Relaxed structures from a DFT study of the aqueous equilibrium [Zn(H2O)6]²⁺ + C4H5NO4²⁻ ⇌ [Zn(C4H5NO4)(H2O)3] + 3 H2O; ligand, in any protonation state: L-aspartate

They can include metastable forms and fragments. Learned potentials proposed many of the starting structures.

A dissolved species (4 C, 11 H, 1 N, 7 O and 1 Zn atoms, singlet), relaxed in B3LYP-D4 in a continuum of water:
24
pbc="F F F"
Zn -0.675 -0.559 -0.323
N 0.796 -0.43 1.191
C 0.918 1.026 1.393
C 1.807 1.656 0.311
C 1.4 1.521 -1.163
O 0.471 0.711 -1.505
O 2.035 2.214 -1.987
C -0.485 1.676 1.413
O -1.429 1.044 0.832
O -0.608 2.784 1.972
H 0.473 -0.882 2.049
H 1.705 -0.841 0.968
H 1.384 1.25 2.364
H 1.925 2.728 0.525
H 2.818 1.22 0.393
O 0.134 -2.298 -1.335
O -2.255 -0.342 -1.762
O -2.001 -1.99 0.644
H -2.774 -1.147 -1.921
H -0.523 -2.837 -1.805
H -1.541 -2.786 0.959
H -1.937 -0.065 -2.637
H -2.419 -1.612 1.435
H 0.781 -2.041 -2.012

A dissolved species (4 C, 13 H, 1 N, 8 O and 1 Zn atoms, singlet), relaxed in B3LYP-D4 in a continuum of water:
27
pbc="F F F"
Zn -0.501 -0.825 -0.165
N 1.427 -0.089 0.243
C 1.481 1.35 0.579
C 0.763 2.198 -0.48
C -0.766 2.154 -0.456
O -1.343 1.048 -0.158
O -1.399 3.19 -0.745
C 0.974 1.635 2.012
O 0.878 2.841 2.339
O 0.732 0.652 2.777
H 2.011 -0.254 -0.581
H 1.848 -0.629 1.002
H 2.535 1.677 0.59
H 1.079 3.244 -0.389
H 1.086 1.86 -1.48
O -0.237 -0.711 -2.341
O -0.95 -1.181 1.907
O 0.267 -2.872 -0.325
O -2.425 -1.741 -0.569
H -0.498 -1.51 -2.826
H -0.756 0.008 -2.736
H -0.686 -2.07 2.191
H -0.307 -0.551 2.343
H -0.371 -3.476 -0.739
H 1.078 -2.963 -0.851
H -2.885 -1.336 -1.322
H -3.038 -1.649 0.179

A dissolved species (4 C, 9 H, 1 N, 6 O and 1 Zn atoms, singlet), relaxed in B3LYP-D4 in a continuum of water:
21
pbc="F F F"
Zn 0.378 -0.297 1.036
N 0.343 1.323 -0.269
C -0.851 1.001 -1.079
C -0.54 -0.101 -2.106
C -0.082 -1.488 -1.631
O 0.317 -1.67 -0.423
O -0.088 -2.402 -2.477
C -2.011 0.587 -0.144
O -1.685 0.115 0.999
O -3.177 0.708 -0.561
H 1.17 1.419 -0.863
H 0.219 2.217 0.212
H -1.189 1.883 -1.643
H -1.425 -0.249 -2.741
H 0.255 0.268 -2.777
O 2.449 -0.342 1.475
O 0.108 -1.148 2.899
H 0.812 -1.045 3.56
H 2.709 -0.009 2.349
H -0.72 -0.905 3.346
H 3.007 0.134 0.838

A dissolved species (4 C, 15 H, 1 N, 9 O and 1 Zn atoms, singlet), relaxed in B3LYP-D4 in a continuum of water:
30
pbc="F F F"
Zn 0.224 0.724 -0.951
N 0.595 -1.104 0.136
C -0.193 -1.775 1.199
C 0.004 -1.088 2.559
C -0.406 0.382 2.57
O 0.492 1.257 2.743
O -1.624 0.655 2.356
C -1.669 -2.012 0.804
O -2.037 -1.767 -0.385
O -2.408 -2.517 1.681
H 1.554 -1.002 0.481
H 0.675 -1.756 -0.649
H 0.202 -2.799 1.324
H -0.598 -1.63 3.302
H 1.06 -1.176 2.848
O -1.527 1.586 -0.122
O -1.025 -0.347 -2.298
O 0.148 2.385 -2.377
O 1.39 1.986 0.308
O 2.083 0.172 -2.009
H -1.684 1.299 0.819
H -2.317 1.316 -0.614
H -0.533 -0.891 -2.932
H -1.421 -0.985 -1.624
H 0.787 3.089 -2.181
H 0.333 2.126 -3.295
H 2.339 1.802 0.228
H 1.159 1.799 1.256
H 2.398 0.879 -2.595
H 1.996 -0.608 -2.581

A dissolved species with 12 outer waters (4 C, 35 H, 1 N, 19 O and 1 Zn atoms, singlet), relaxed in B3LYP-D4 in a continuum of water:
60
pbc="F F F"
Zn -1.03 0.171 0.524
N 0.503 0.085 1.975
C 0.681 1.487 2.391
C 1.556 2.25 1.384
C 1.063 2.331 -0.057
O 0.036 1.7 -0.43
O 1.735 3.05 -0.855
C -0.696 2.166 2.572
O -1.689 1.633 1.968
O -0.758 3.19 3.276
H 0.177 -0.477 2.764
H 1.401 -0.32 1.689
H 1.188 1.548 3.366
H 1.712 3.278 1.741
H 2.556 1.786 1.355
O -0.292 -1.31 -0.87
O -2.652 0.595 -0.843
O -2.311 -1.38 1.318
H -2.913 -0.263 -1.237
H -1.064 -1.755 -1.278
H -1.782 -1.993 1.895
H -2.377 1.174 -1.606
H -2.974 -0.929 1.901
H 0.262 -0.94 -1.608
O -0.658 -2.969 2.738
H -0.964 -3.868 2.926
H 0.052 -3.069 2.051
O -1.955 2.181 -2.908
H -2.351 1.9 -3.747
H -0.986 2.242 -3.087
O 3.156 -1.235 1.178
H 3.407 -0.865 0.288
H 3.988 -1.481 1.61
O 1.343 -0.301 -2.753
H 1.143 0.63 -3.032
H 1.419 -0.813 -3.572
O -2.918 -2.165 -1.24
H -3.519 -2.877 -1.503
H -2.913 -2.141 -0.257
O 1.159 -3.04 0.709
H 1.942 -2.476 0.928
H 0.635 -2.477 0.091
O 1.883 -5.38 -0.545
H 1.646 -4.524 -0.113
H 2.501 -5.135 -1.25
O 0.792 2.315 -3.267
H 1.217 2.79 -3.996
H 1.169 2.691 -2.421
O -3.954 0.276 2.745
H -4.512 0.563 1.985
H -3.186 0.886 2.684
O 3.716 -0.24 -1.258
H 3.977 0.708 -1.184
H 2.894 -0.246 -1.798
O -5.078 1.23 0.382
H -4.239 1.052 -0.104
H -5.749 0.702 -0.077
O 4.387 2.437 -0.93
H 4.766 2.847 -1.722
H 3.458 2.773 -0.885

A dissolved species with 12 outer waters (4 C, 37 H, 1 N, 20 O and 1 Zn atoms, singlet), relaxed in B3LYP-D4 in a continuum of water:
63
pbc="F F F"
Zn -0.019 -0.502 -0.79
N 1.558 0.912 -1.007
C 1.225 2.327 -0.73
C 0.07 2.788 -1.615
C -1.283 2.163 -1.31
O -1.351 1.175 -0.506
O -2.295 2.633 -1.894
C 0.965 2.605 0.764
O 0.397 3.673 1.062
O 1.393 1.755 1.618
H 1.893 0.846 -1.971
H 2.344 0.621 -0.424
H 2.097 2.959 -0.975
H -0.04 3.878 -1.556
H 0.299 2.564 -2.67
O -0.528 -0.477 -2.865
O 0.657 -0.785 1.294
O 1.226 -2.218 -1.161
O -1.643 -1.845 -0.388
H -0.308 -1.333 -3.303
H -1.462 -0.26 -3.095
H 1.516 -1.265 1.224
H 0.916 0.144 1.53
H 1.307 -2.507 -2.09
H 2.113 -2.148 -0.753
H -2.499 -1.351 -0.514
H -1.649 -2.092 0.567
O 3.177 -1.764 0.735
H 3.607 -2.47 1.24
H 3.562 -0.91 1.074
O 3.94 0.627 1.74
H 4.025 0.422 2.703
H 3.074 1.089 1.669
O 3.961 0.003 4.439
H 3.03 -0.331 4.501
H 4.518 -0.755 4.673
O 0.001 1.504 3.975
H 0.496 1.72 3.147
H -0.887 1.212 3.664
O -1.698 -3.999 -2.138
H -1.476 -4.802 -1.643
H -1.689 -3.274 -1.469
O -2.451 0.543 3.039
H -2.231 -0.402 2.868
H -3.16 0.524 3.698
O 0.29 -2.954 -3.664
H 0.381 -3.315 -4.558
H -0.426 -3.475 -3.217
O -3.118 0.401 -3.344
H -2.961 1.291 -2.954
H -3.429 0.559 -4.248
O 1.346 -0.815 4.481
H 0.831 0.025 4.346
H 1.231 -1.289 3.642
O -2.074 4.529 -3.859
H -2.131 3.845 -3.146
H -2.546 4.138 -4.609
O -3.736 -0.187 -0.623
H -3.002 0.463 -0.495
H -3.886 -0.15 -1.587
O -1.496 -1.966 2.348
H -0.596 -1.598 2.164
H -1.374 -2.701 2.968
